Relaxed structures from a DFT study of SiH2CH3 adsorbed on Si-terminated PtSi(011) (axes b < a < c)

They can include metastable forms and reference structures, such as a clean host or a free molecule. Learned potentials proposed many of the starting structures, and made any amorphous part.

A slab (CH5Pt48Si49), relaxed in rev-vdW-DF2 with the first 48 atoms held:
103
Lattice="13.2958 0 0 -5.9615 11.8844 0 0 0 25" pbc="T T F"
Si 6.135 1.099 6
Si 12.101 1.52 6
Si 1.321 4.07 6
Si 7.286 4.491 6
Si -3.494 7.041 6
Si 2.472 7.462 6
Si 4.988 10.012 6
Si -2.342 10.433 6
Pt 3.877 0.831 6.859
Pt 8.06 2.352 6.859
Pt -0.938 3.802 6.859
Pt 3.245 5.323 6.859
Pt 7.544 6.773 6.859
Pt -1.569 8.294 6.859
Pt 2.729 9.744 6.859
Pt 6.912 11.265 6.859
Pt 10.164 0.376 7.21
Pt 1.167 1.826 7.21
Pt 5.35 3.347 7.21
Pt 9.648 4.797 7.21
Pt 0.535 6.318 7.21
Pt 4.834 7.768 7.21
Pt -4.279 9.289 7.21
Pt 0.019 10.739 7.21
Si 7.906 0.108 8.069
Si 10.422 2.658 8.069
Si 3.091 3.079 8.069
Si 5.607 5.629 8.069
Si -1.723 6.051 8.069
Si 0.793 8.601 8.069
Si 6.758 9.022 8.069
Si -4.021 11.572 8.069
Si 4.608 0.151 9.099
Si 7.124 2.701 9.099
Si -0.206 3.122 9.099
Si 2.31 5.672 9.099
Si 8.275 6.093 9.099
Si -2.505 8.643 9.099
Si 3.461 9.065 9.099
Si 5.977 11.615 9.099
Pt 0.567 0.984 9.958
Pt 4.866 2.433 9.958
Pt 9.049 3.955 9.958
Pt 0.051 5.405 9.958
Pt 4.234 6.926 9.958
Pt 8.533 8.376 9.958
Pt -0.58 9.897 9.958
Pt 3.719 11.347 9.958
Pt 6.941 0.479 10.267
Pt 11.176 1.972 10.267
Pt 2.141 3.443 10.268
Pt 6.362 4.939 10.264
Pt -2.675 6.415 10.265
Pt 1.546 7.911 10.265
Pt 5.808 9.385 10.26
Pt -3.265 10.882 10.264
Si 2.849 1.298 11.12
Si 8.937 1.649 11.115
Si -1.967 4.274 11.123
Si 4.133 4.607 11.119
Si 6.513 7.243 11.118
Si -0.686 7.582 11.122
Si 1.689 10.218 11.099
Si 7.799 10.552 11.122
Si -0.427 1.223 12.284
Si 5.557 1.629 12.285
Si 8.056 4.2 12.287
Si 0.725 4.606 12.291
Si 3.244 7.151 12.28
Si 9.206 7.589 12.29
Si -1.565 10.13 12.295
Si 4.391 10.554 12.293
Pt 10.537 0.979 13.034
Pt 1.559 2.419 13.048
Pt 5.733 3.94 13.042
Pt 0.916 6.912 13.036
Pt 5.213 8.369 13.048
Pt -3.897 9.899 13.044
Pt 10.035 5.405 13.05
Pt 0.412 11.327 13.094
Pt 3.601 0.425 13.196
Pt 7.85 1.913 13.217
Pt -1.231 3.39 13.199
Pt 3.033 4.862 13.201
Pt 7.246 6.368 13.196
Pt -1.785 7.838 13.207
Pt 2.427 9.327 13.163
Pt 6.694 10.815 13.204
Si 9.782 3.146 14.141
Si 2.677 11.636 14.127
Si 1.31 0.169 14.156
Si 3.831 2.712 14.168
Si -0.99 5.684 14.174
Si 4.97 6.105 14.161
Si 7.486 8.659 14.162
Si 0.159 9.073 14.154
H 4.301 10.237 16.438
Si 3.183 11.229 16.39
H 10.515 1.371 16.852
H 1.957 10.604 16.98
H 8.797 1.67 17.223
C 9.607 0.929 17.287
H 9.801 0.717 18.349

A slab (CH5Pt48Si49), relaxed in rev-vdW-DF2 with the first 48 atoms held:
103
Lattice="13.2958 0 0 -5.9615 11.8844 0 0 0 25" pbc="T T F"
Si 6.135 1.099 6
Si 12.101 1.52 6
Si 1.321 4.07 6
Si 7.286 4.491 6
Si -3.494 7.041 6
Si 2.472 7.462 6
Si 4.988 10.012 6
Si -2.342 10.433 6
Pt 3.877 0.831 6.859
Pt 8.06 2.352 6.859
Pt -0.938 3.802 6.859
Pt 3.245 5.323 6.859
Pt 7.544 6.773 6.859
Pt -1.569 8.294 6.859
Pt 2.729 9.744 6.859
Pt 6.912 11.265 6.859
Pt 10.164 0.376 7.21
Pt 1.167 1.826 7.21
Pt 5.35 3.347 7.21
Pt 9.648 4.797 7.21
Pt 0.535 6.318 7.21
Pt 4.834 7.768 7.21
Pt -4.279 9.289 7.21
Pt 0.019 10.739 7.21
Si 7.906 0.108 8.069
Si 10.422 2.658 8.069
Si 3.091 3.079 8.069
Si 5.607 5.629 8.069
Si -1.723 6.051 8.069
Si 0.793 8.601 8.069
Si 6.758 9.022 8.069
Si -4.021 11.572 8.069
Si 4.608 0.151 9.099
Si 7.124 2.701 9.099
Si -0.206 3.122 9.099
Si 2.31 5.672 9.099
Si 8.275 6.093 9.099
Si -2.505 8.643 9.099
Si 3.461 9.065 9.099
Si 5.977 11.615 9.099
Pt 0.567 0.984 9.958
Pt 4.866 2.433 9.958
Pt 9.049 3.955 9.958
Pt 0.051 5.405 9.958
Pt 4.234 6.926 9.958
Pt 8.533 8.376 9.958
Pt -0.58 9.897 9.958
Pt 3.719 11.347 9.958
Pt 6.95 0.473 10.264
Pt 11.173 1.972 10.26
Pt 2.139 3.447 10.269
Pt 6.36 4.942 10.265
Pt -2.679 6.418 10.264
Pt 1.544 7.914 10.268
Pt 5.805 9.387 10.266
Pt -3.258 10.876 10.265
Si 2.854 1.3 11.113
Si 8.941 1.641 11.117
Si -1.973 4.275 11.12
Si 4.129 4.614 11.125
Si 6.511 7.243 11.123
Si -0.691 7.585 11.119
Si 1.692 10.217 11.118
Si 7.802 10.548 11.101
Si -0.443 1.228 12.293
Si 5.529 1.658 12.288
Si 8.041 4.205 12.29
Si 0.712 4.622 12.284
Si 3.219 7.169 12.291
Si 9.182 7.599 12.295
Si -1.607 10.152 12.283
Si 4.365 10.562 12.28
Pt 10.532 0.982 13.048
Pt 1.539 2.427 13.037
Pt 10.021 5.412 13.043
Pt 0.89 6.934 13.046
Pt 5.193 8.375 13.037
Pt 0.379 11.348 13.04
Pt 5.718 3.964 13.052
Pt -3.929 9.902 13.089
Pt 3.58 0.444 13.21
Pt 7.831 1.903 13.195
Pt -1.244 3.404 13.202
Pt 3.009 4.875 13.2
Pt 7.232 6.376 13.208
Pt -1.808 7.865 13.195
Pt 2.413 9.346 13.2
Pt 6.676 10.809 13.169
Si 1.299 0.181 14.129
Si 3.809 2.723 14.152
Si 9.766 3.148 14.158
Si -1.011 5.704 14.156
Si 4.95 6.12 14.174
Si 7.466 8.667 14.155
Si 0.133 9.097 14.166
Si 2.653 11.635 14.163
H 11.644 0.67 16.306
H -0.858 2.262 16.315
Si 0.827 0.434 16.419
C 12.465 1.252 16.75
H 1.95 1.245 16.987
H -5.084 10.941 17.003
H 12.295 1.332 17.834

A slab (CH5Pt48Si49), relaxed in rev-vdW-DF2 with the first 48 atoms held:
103
Lattice="13.2958 0 0 -5.9615 11.8844 0 0 0 25" pbc="T T F"
Si 6.135 1.099 6
Si 12.101 1.52 6
Si 1.321 4.07 6
Si 7.286 4.491 6
Si -3.494 7.041 6
Si 2.472 7.462 6
Si 4.988 10.012 6
Si -2.342 10.433 6
Pt 3.877 0.831 6.859
Pt 8.06 2.352 6.859
Pt -0.938 3.802 6.859
Pt 3.245 5.323 6.859
Pt 7.544 6.773 6.859
Pt -1.569 8.294 6.859
Pt 2.729 9.744 6.859
Pt 6.912 11.265 6.859
Pt 10.164 0.376 7.21
Pt 1.167 1.826 7.21
Pt 5.35 3.347 7.21
Pt 9.648 4.797 7.21
Pt 0.535 6.318 7.21
Pt 4.834 7.768 7.21
Pt -4.279 9.289 7.21
Pt 0.019 10.739 7.21
Si 7.906 0.108 8.069
Si 10.422 2.658 8.069
Si 3.091 3.079 8.069
Si 5.607 5.629 8.069
Si -1.723 6.051 8.069
Si 0.793 8.601 8.069
Si 6.758 9.022 8.069
Si -4.021 11.572 8.069
Si 4.608 0.151 9.099
Si 7.124 2.701 9.099
Si -0.206 3.122 9.099
Si 2.31 5.672 9.099
Si 8.275 6.093 9.099
Si -2.505 8.643 9.099
Si 3.461 9.065 9.099
Si 5.977 11.615 9.099
Pt 0.567 0.984 9.958
Pt 4.866 2.433 9.958
Pt 9.049 3.955 9.958
Pt 0.051 5.405 9.958
Pt 4.234 6.926 9.958
Pt 8.533 8.376 9.958
Pt -0.58 9.897 9.958
Pt 3.719 11.347 9.958
Pt 6.953 0.473 10.264
Pt 11.176 1.97 10.265
Pt 2.14 3.443 10.261
Pt 6.364 4.94 10.264
Pt -2.688 6.42 10.268
Pt 1.548 7.914 10.266
Pt 5.808 9.385 10.268
Pt -3.266 10.882 10.264
Si 2.845 1.301 11.119
Si 8.943 1.639 11.121
Si -1.978 4.275 11.101
Si 4.132 4.609 11.121
Si 6.516 7.24 11.12
Si -0.691 7.591 11.113
Si 1.7 10.216 11.124
Si 7.8 10.55 11.118
Si -0.423 1.21 12.28
Si 5.539 1.646 12.29
Si 8.064 4.188 12.294
Si 0.725 4.612 12.293
Si 3.241 7.166 12.284
Si 9.223 7.57 12.284
Si -1.571 10.142 12.288
Si 4.392 10.548 12.291
Pt 10.547 0.97 13.036
Pt 5.733 3.956 13.044
Pt 0.908 6.924 13.03
Pt 5.227 8.361 13.047
Pt -3.896 9.883 13.04
Pt 1.545 2.428 13.051
Pt 10.041 5.384 13.102
Pt 0.405 11.345 13.051
Pt 3.578 0.425 13.195
Pt 7.843 1.894 13.205
Pt -1.238 3.386 13.168
Pt 3.028 4.872 13.203
Pt 7.269 6.367 13.197
Pt -1.781 7.855 13.212
Pt 2.436 9.333 13.2
Pt 6.7 10.804 13.201
Si 9.784 3.128 14.145
Si -0.985 5.698 14.126
Si 1.303 0.162 14.162
Si 3.819 2.716 14.162
Si 4.978 6.111 14.154
Si 7.499 8.655 14.168
Si 0.154 9.082 14.151
Si 2.677 11.625 14.174
Si -0.427 5.395 16.393
H 0.835 4.597 16.455
H -0.161 6.767 16.93
H 11.322 3.528 16.966
H 10.536 5.106 17.227
C -1.816 4.552 17.336
H -1.568 4.497 18.407

A slab (CH5Pt48Si49), relaxed in rev-vdW-DF2 with the first 48 atoms held:
103
Lattice="13.2958 0 0 -5.9615 11.8844 0 0 0 25" pbc="T T F"
Si 6.135 1.099 6
Si 12.101 1.52 6
Si 1.321 4.07 6
Si 7.286 4.491 6
Si -3.494 7.041 6
Si 2.472 7.462 6
Si 4.988 10.012 6
Si -2.342 10.433 6
Pt 3.877 0.831 6.859
Pt 8.06 2.352 6.859
Pt -0.938 3.802 6.859
Pt 3.245 5.323 6.859
Pt 7.544 6.773 6.859
Pt -1.569 8.294 6.859
Pt 2.729 9.744 6.859
Pt 6.912 11.265 6.859
Pt 10.164 0.376 7.21
Pt 1.167 1.826 7.21
Pt 5.35 3.347 7.21
Pt 9.648 4.797 7.21
Pt 0.535 6.318 7.21
Pt 4.834 7.768 7.21
Pt -4.279 9.289 7.21
Pt 0.019 10.739 7.21
Si 7.906 0.108 8.069
Si 10.422 2.658 8.069
Si 3.091 3.079 8.069
Si 5.607 5.629 8.069
Si -1.723 6.051 8.069
Si 0.793 8.601 8.069
Si 6.758 9.022 8.069
Si -4.021 11.572 8.069
Si 4.608 0.151 9.099
Si 7.124 2.701 9.099
Si -0.206 3.122 9.099
Si 2.31 5.672 9.099
Si 8.275 6.093 9.099
Si -2.505 8.643 9.099
Si 3.461 9.065 9.099
Si 5.977 11.615 9.099
Pt 0.567 0.984 9.958
Pt 4.866 2.433 9.958
Pt 9.049 3.955 9.958
Pt 0.051 5.405 9.958
Pt 4.234 6.926 9.958
Pt 8.533 8.376 9.958
Pt -0.58 9.897 9.958
Pt 3.719 11.347 9.958
Pt 6.955 0.472 10.267
Pt 11.177 1.968 10.263
Pt 2.139 3.444 10.265
Pt 6.361 4.941 10.266
Pt -2.674 6.414 10.26
Pt 1.55 7.911 10.264
Pt 5.794 9.392 10.265
Pt -3.266 10.885 10.268
Si 2.847 1.303 11.125
Si 8.947 1.637 11.118
Si -1.968 4.271 11.117
Si 4.128 4.611 11.123
Si 6.504 7.247 11.102
Si -0.682 7.581 11.119
Si 1.701 10.211 11.119
Si 7.79 10.562 11.112
Si -0.423 1.229 12.288
Si 5.538 1.635 12.292
Si 8.058 4.181 12.28
Si 0.726 4.616 12.29
Si 3.249 7.158 12.295
Si 9.204 7.584 12.294
Si -1.576 10.136 12.284
Si 4.407 10.543 12.283
Pt 10.546 0.97 13.04
Pt 5.731 3.941 13.037
Pt 10.025 5.398 13.048
Pt 0.918 6.927 13.043
Pt -3.908 9.892 13.037
Pt 0.411 11.333 13.046
Pt 1.553 2.432 13.052
Pt 5.225 8.356 13.091
Pt 3.582 0.419 13.2
Pt 7.846 1.891 13.2
Pt -1.237 3.396 13.195
Pt 3.03 4.867 13.208
Pt 7.242 6.358 13.171
Pt -1.787 7.844 13.201
Pt 2.453 9.338 13.195
Pt 6.699 10.827 13.209
Si 7.488 8.67 14.131
Si 1.299 0.169 14.152
Si 3.824 2.712 14.174
Si 9.784 3.132 14.163
Si -0.991 5.685 14.157
Si 4.973 6.103 14.155
Si 0.164 9.082 14.156
Si 2.684 11.626 14.166
H 9.324 6.31 16.308
H -2.955 7.771 16.319
Si 7.929 8.373 16.422
C 9.441 7.31 16.753
H 6.695 7.756 17.004
H 8.104 9.747 16.991
H 9.593 7.199 17.837

A slab (CH5Pt48Si49), relaxed in rev-vdW-DF2 with the first 48 atoms held:
103
Lattice="13.2958 0 0 -5.9615 11.8844 0 0 0 25" pbc="T T F"
Si 6.135 1.099 6
Si 12.101 1.52 6
Si 1.321 4.07 6
Si 7.286 4.491 6
Si -3.494 7.041 6
Si 2.472 7.462 6
Si 4.988 10.012 6
Si -2.342 10.433 6
Pt 3.877 0.831 6.859
Pt 8.06 2.352 6.859
Pt -0.938 3.802 6.859
Pt 3.245 5.323 6.859
Pt 7.544 6.773 6.859
Pt -1.569 8.294 6.859
Pt 2.729 9.744 6.859
Pt 6.912 11.265 6.859
Pt 10.164 0.376 7.21
Pt 1.167 1.826 7.21
Pt 5.35 3.347 7.21
Pt 9.648 4.797 7.21
Pt 0.535 6.318 7.21
Pt 4.834 7.768 7.21
Pt -4.279 9.289 7.21
Pt 0.019 10.739 7.21
Si 7.906 0.108 8.069
Si 10.422 2.658 8.069
Si 3.091 3.079 8.069
Si 5.607 5.629 8.069
Si -1.723 6.051 8.069
Si 0.793 8.601 8.069
Si 6.758 9.022 8.069
Si -4.021 11.572 8.069
Si 4.608 0.151 9.099
Si 7.124 2.701 9.099
Si -0.206 3.122 9.099
Si 2.31 5.672 9.099
Si 8.275 6.093 9.099
Si -2.505 8.643 9.099
Si 3.461 9.065 9.099
Si 5.977 11.615 9.099
Pt 0.567 0.984 9.958
Pt 4.866 2.433 9.958
Pt 9.049 3.955 9.958
Pt 0.051 5.405 9.958
Pt 4.234 6.926 9.958
Pt 8.533 8.376 9.958
Pt -0.58 9.897 9.958
Pt 3.719 11.347 9.958
Pt 6.941 0.478 10.268
Pt 11.177 1.972 10.266
Pt 2.141 3.443 10.268
Pt 6.362 4.939 10.264
Pt -2.676 6.415 10.264
Pt 1.547 7.912 10.265
Pt 5.808 9.385 10.261
Pt -3.265 10.882 10.264
Si 2.849 1.298 11.12
Si 8.937 1.649 11.113
Si -1.968 4.274 11.124
Si 4.133 4.608 11.118
Si 6.513 7.243 11.119
Si -0.686 7.581 11.121
Si 1.689 10.218 11.102
Si 7.799 10.552 11.121
Si -0.426 1.223 12.284
Si 5.556 1.628 12.285
Si 8.058 4.199 12.288
Si 0.725 4.606 12.291
Si 3.245 7.153 12.28
Si 9.206 7.588 12.291
Si -1.564 10.13 12.295
Si 4.392 10.554 12.293
Pt 10.537 0.981 13.029
Pt 1.56 2.419 13.047
Pt 5.733 3.941 13.04
Pt 0.918 6.912 13.036
Pt -3.896 9.898 13.044
Pt 10.034 5.403 13.051
Pt 5.212 8.37 13.05
Pt 0.412 11.326 13.101
Pt 3.602 0.425 13.197
Pt 7.848 1.913 13.212
Pt -1.231 3.391 13.2
Pt 3.032 4.862 13.201
Pt 7.245 6.368 13.195
Pt -1.786 7.836 13.206
Pt 2.428 9.328 13.168
Pt 6.695 10.815 13.203
Si 0.156 9.07 14.146
Si 2.682 11.64 14.126
Si 1.311 0.169 14.154
Si 3.832 2.713 14.168
Si 9.782 3.139 14.152
Si -0.99 5.683 14.174
Si 4.97 6.104 14.162
Si 7.486 8.659 14.162
Si 3.226 11.342 16.396
H 4.44 10.473 16.474
H 9.532 0.82 16.913
H 1.56 9.584 16.988
H 0.883 11.213 17.237
C 1.788 10.598 17.349
H 2.034 10.535 18.419
